Relaxed structures from a DFT study of CH adsorbed on Co/Si-terminated CoSi(100) precovered with 13.7 Si per nm²

They can include metastable forms and reference structures, such as a clean host or a free molecule. Learned potentials proposed many of the starting structures, and made any amorphous part.

A slab (CCo48HSi64), relaxed in rev-vdW-DF2 with the first 48 atoms held:
114
Lattice="12.4992 0 0 -3.1248 9.3744 0 0 0 25" pbc="T T F"
Co 0 2.219 6
Co 6.25 2.219 6
Co 3.125 5.344 6
Co 9.374 5.344 6
Co 0 8.469 6
Co 6.25 8.469 6
Si 0.983 0 6.055
Si 7.232 0 6.055
Si 4.107 3.125 6.055
Si 10.357 3.125 6.055
Si 0.983 6.25 6.055
Si 7.232 6.25 6.055
Si 4.687 0.58 6.874
Si 10.937 0.58 6.874
Co 2.468 1.562 6.929
Co 8.718 1.562 6.929
Si 1.562 3.704 6.874
Si 7.812 3.704 6.874
Co -0.657 4.687 6.929
Co 5.593 4.687 6.929
Si -1.562 6.829 6.874
Si 4.687 6.829 6.874
Co 2.468 7.812 6.929
Co 8.718 7.812 6.929
Co 4.687 2.468 8.21
Co 10.937 2.468 8.21
Co 1.562 5.593 8.21
Co 7.812 5.593 8.21
Co -1.562 8.718 8.21
Co 4.687 8.718 8.21
Si 0.58 1.562 8.264
Si 6.829 1.562 8.264
Si 3.704 4.687 8.264
Si 9.954 4.687 8.264
Si 0.58 7.812 8.264
Si 6.829 7.812 8.264
Co 5.344 0 9.139
Co 11.594 0 9.139
Si 3.125 0.983 9.084
Si 9.374 0.983 9.084
Co 2.219 3.125 9.139
Co 8.469 3.125 9.139
Si 0 4.107 9.084
Si 6.25 4.107 9.084
Co -0.906 6.25 9.139
Co 5.344 6.25 9.139
Si 3.125 7.232 9.084
Si 9.374 7.232 9.084
Co 0.006 2.217 10.41
Co 6.273 2.231 10.405
Co 3.129 5.343 10.431
Co 9.364 5.325 10.441
Co -0.013 8.456 10.427
Co 6.246 8.457 10.436
Si 0.98 0.008 10.506
Si 7.241 0.023 10.497
Si 4.121 3.139 10.459
Si 10.361 3.121 10.491
Si 0.982 6.248 10.48
Si 7.229 6.231 10.492
Si 4.69 0.588 11.25
Si 10.94 0.575 11.277
Co 2.442 1.576 11.341
Si 1.559 3.693 11.289
Si 7.81 3.683 11.315
Co -0.646 4.699 11.342
Si -1.572 6.852 11.29
Si 4.679 6.855 11.3
Co 2.493 7.821 11.304
Co 8.735 7.786 11.309
Co 8.697 1.569 11.391
Co 5.611 4.71 11.368
Co 4.707 2.453 12.548
Co 10.97 2.439 12.613
Co 1.537 5.52 12.636
Si 3.737 4.631 12.677
Si 10.002 4.619 12.729
Co 7.795 5.476 12.712
Si 6.849 7.741 12.732
Si 0.6 7.782 12.718
Co -1.538 8.77 12.733
Co 4.738 8.754 12.727
Si 0.601 1.596 12.844
Si 6.84 1.594 12.868
Si 3.217 0.953 13.432
Si 9.363 7.124 13.445
Co 8.476 9.24 13.448
Co 2.195 9.315 13.436
Si 9.49 0.888 13.498
Co -0.934 6.29 13.492
Si 3.022 7.214 13.459
Co 2.262 3.107 13.637
Si 6.169 3.969 13.615
Si -0.006 4.073 13.561
Co 5.264 6.28 13.582
Co 8.511 3.078 13.734
Si 2.733 5.239 14.835
Si 8.611 5.133 14.923
Si 5.003 8.036 15.001
Si -0.809 7.88 15.137
Si 0.584 0.122 15.193
Si 6.481 0.236 15.372
Si 4.16 0.066 15.547
Si 3.58 2.495 15.503
Si 6.534 6.044 15.507
Si 7.606 9.237 15.56
Si 9.703 2.068 15.71
Si 1.249 2.37 15.683
Si 7.401 2.424 15.726
Si -0.859 3.489 15.732
Si -1.697 5.704 15.684
Si 5.55 3.913 16.027
C 6.486 7.839 16.184
H 6.248 7.973 17.25

A slab (CCo48HSi64), relaxed in rev-vdW-DF2 with the first 48 atoms held:
114
Lattice="12.4992 0 0 -3.1248 9.3744 0 0 0 25" pbc="T T F"
Co 0 2.219 6
Co 6.25 2.219 6
Co 3.125 5.344 6
Co 9.374 5.344 6
Co 0 8.469 6
Co 6.25 8.469 6
Si 0.983 0 6.055
Si 7.232 0 6.055
Si 4.107 3.125 6.055
Si 10.357 3.125 6.055
Si 0.983 6.25 6.055
Si 7.232 6.25 6.055
Si 4.687 0.58 6.874
Si 10.937 0.58 6.874
Co 2.468 1.562 6.929
Co 8.718 1.562 6.929
Si 1.562 3.704 6.874
Si 7.812 3.704 6.874
Co -0.657 4.687 6.929
Co 5.593 4.687 6.929
Si -1.562 6.829 6.874
Si 4.687 6.829 6.874
Co 2.468 7.812 6.929
Co 8.718 7.812 6.929
Co 4.687 2.468 8.21
Co 10.937 2.468 8.21
Co 1.562 5.593 8.21
Co 7.812 5.593 8.21
Co -1.562 8.718 8.21
Co 4.687 8.718 8.21
Si 0.58 1.562 8.264
Si 6.829 1.562 8.264
Si 3.704 4.687 8.264
Si 9.954 4.687 8.264
Si 0.58 7.812 8.264
Si 6.829 7.812 8.264
Co 5.344 0 9.139
Co 11.594 0 9.139
Si 3.125 0.983 9.084
Si 9.374 0.983 9.084
Co 2.219 3.125 9.139
Co 8.469 3.125 9.139
Si 0 4.107 9.084
Si 6.25 4.107 9.084
Co -0.906 6.25 9.139
Co 5.344 6.25 9.139
Si 3.125 7.232 9.084
Si 9.374 7.232 9.084
Co 0.021 2.221 10.405
Co 6.259 2.212 10.411
Co 3.125 5.338 10.436
Co 9.37 5.341 10.429
Co 0.009 8.454 10.44
Co 6.247 8.461 10.431
Si 0.997 0.008 10.492
Si 7.23 0.001 10.518
Si 4.119 3.133 10.482
Si 10.358 3.132 10.457
Si 0.986 6.247 10.48
Si 7.228 6.252 10.474
Si 4.713 0.561 11.284
Si 10.945 0.578 11.259
Si 1.584 3.693 11.281
Si 7.798 3.685 11.294
Co -0.666 4.717 11.346
Co 5.605 4.706 11.342
Si -1.564 6.845 11.31
Si 4.684 6.856 11.296
Co 8.75 7.806 11.32
Co 2.458 1.566 11.375
Co 8.685 1.573 11.37
Co 2.504 7.774 11.357
Co 10.943 2.445 12.541
Co 4.717 2.458 12.59
Si 9.961 4.66 12.698
Co 1.519 5.496 12.667
Co 7.788 5.52 12.652
Si 6.868 7.793 12.722
Co -1.511 8.714 12.704
Co 4.728 8.755 12.744
Si 0.599 1.572 12.809
Si 3.737 4.681 12.756
Si 0.61 7.711 12.756
Si 6.843 1.585 12.861
Si 3.261 0.885 13.448
Si -0.017 3.95 13.424
Si 9.48 0.941 13.461
Co 5.322 6.319 13.516
Si 9.329 7.148 13.49
Co 2.24 9.213 13.469
Co 8.501 9.295 13.456
Co 2.271 3.093 13.647
Si 6.161 4.056 13.573
Co -0.993 6.234 13.648
Si 3.103 7.054 13.611
Co 8.488 3.142 13.683
Si 8.255 5.191 14.898
Si 1.965 5.092 14.99
Si -0.943 8.169 15.048
Si 5.444 7.952 15.13
Si 6.718 0.031 15.248
Si 0.364 0.362 15.307
Si 9.836 2.482 15.517
Si -0.975 4.345 15.549
Si 10.492 0.094 15.559
Si 3.568 2.251 15.557
Si 1.151 9.318 15.578
Si 7.512 2.244 15.715
Si 1.333 2.55 15.75
Si 6.063 5.71 15.719
Si 10.219 6.256 15.841
Si 5.523 3.486 15.918
C 0.736 4.257 16.328
H 0.881 4.539 17.38

A slab (CCo48HSi64), relaxed in rev-vdW-DF2 with the first 48 atoms held:
114
Lattice="12.4992 0 0 -3.1248 9.3744 0 0 0 25" pbc="T T F"
Co 0 2.219 6
Co 6.25 2.219 6
Co 3.125 5.344 6
Co 9.374 5.344 6
Co 0 8.469 6
Co 6.25 8.469 6
Si 0.983 0 6.055
Si 7.232 0 6.055
Si 4.107 3.125 6.055
Si 10.357 3.125 6.055
Si 0.983 6.25 6.055
Si 7.232 6.25 6.055
Si 4.687 0.58 6.874
Si 10.937 0.58 6.874
Co 2.468 1.562 6.929
Co 8.718 1.562 6.929
Si 1.562 3.704 6.874
Si 7.812 3.704 6.874
Co -0.657 4.687 6.929
Co 5.593 4.687 6.929
Si -1.562 6.829 6.874
Si 4.687 6.829 6.874
Co 2.468 7.812 6.929
Co 8.718 7.812 6.929
Co 4.687 2.468 8.21
Co 10.937 2.468 8.21
Co 1.562 5.593 8.21
Co 7.812 5.593 8.21
Co -1.562 8.718 8.21
Co 4.687 8.718 8.21
Si 0.58 1.562 8.264
Si 6.829 1.562 8.264
Si 3.704 4.687 8.264
Si 9.954 4.687 8.264
Si 0.58 7.812 8.264
Si 6.829 7.812 8.264
Co 5.344 0 9.139
Co 11.594 0 9.139
Si 3.125 0.983 9.084
Si 9.374 0.983 9.084
Co 2.219 3.125 9.139
Co 8.469 3.125 9.139
Si 0 4.107 9.084
Si 6.25 4.107 9.084
Co -0.906 6.25 9.139
Co 5.344 6.25 9.139
Si 3.125 7.232 9.084
Si 9.374 7.232 9.084
Co 0.01 2.224 10.409
Co 6.262 2.22 10.405
Co 3.123 5.328 10.438
Co 9.376 5.341 10.428
Co -0.005 8.455 10.433
Co 6.25 8.46 10.434
Si 0.987 0.017 10.507
Si 7.241 0.014 10.502
Si 4.113 3.125 10.475
Si 10.365 3.134 10.481
Si 0.985 6.228 10.477
Si 7.23 6.251 10.474
Si 4.687 0.585 11.258
Si 10.951 0.585 11.274
Si 1.554 3.67 11.305
Si 7.801 3.69 11.288
Si 4.686 6.845 11.297
Si -1.569 6.862 11.296
Co 2.511 7.803 11.295
Co 8.742 7.809 11.32
Co 2.441 1.565 11.378
Co 8.694 1.584 11.372
Co -0.656 4.712 11.372
Co 5.597 4.702 11.354
Co 4.706 2.448 12.583
Co 10.956 2.448 12.591
Co 7.803 5.506 12.636
Si 3.717 4.6 12.701
Si 9.982 4.642 12.724
Co 1.513 5.471 12.65
Si 0.636 7.731 12.661
Si 6.847 7.765 12.735
Co 4.721 8.749 12.723
Co -1.509 8.759 12.747
Si 6.848 1.601 12.838
Si 0.587 1.583 12.884
Si 9.327 7.151 13.45
Co 2.235 9.287 13.414
Si 3.238 0.906 13.49
Si 9.472 0.932 13.452
Co -0.957 6.276 13.522
Si 3.078 7.168 13.457
Co 8.476 9.262 13.487
Si -0.036 4.044 13.621
Si 6.173 4.04 13.558
Co 5.282 6.286 13.553
Co 2.238 3.055 13.732
Co 8.469 3.147 13.7
Si 2.63 5.226 14.838
Si 8.239 5.23 14.896
Si -0.562 8.016 14.937
Si 6.745 0.035 15.184
Si 5.403 7.891 15.175
Si -2.894 9.325 15.446
Si 10.369 0.035 15.554
Si 9.766 2.385 15.55
Si 10.382 6.063 15.554
Si 1.246 9.359 15.576
Si 3.398 2.225 15.666
Si 7.452 2.248 15.699
Si 1.075 2.261 15.745
Si 5.423 3.462 15.83
Si 6.053 5.684 15.812
Si -0.819 3.857 15.87
C -1.959 7.863 16.239
H -1.66 8.034 17.282
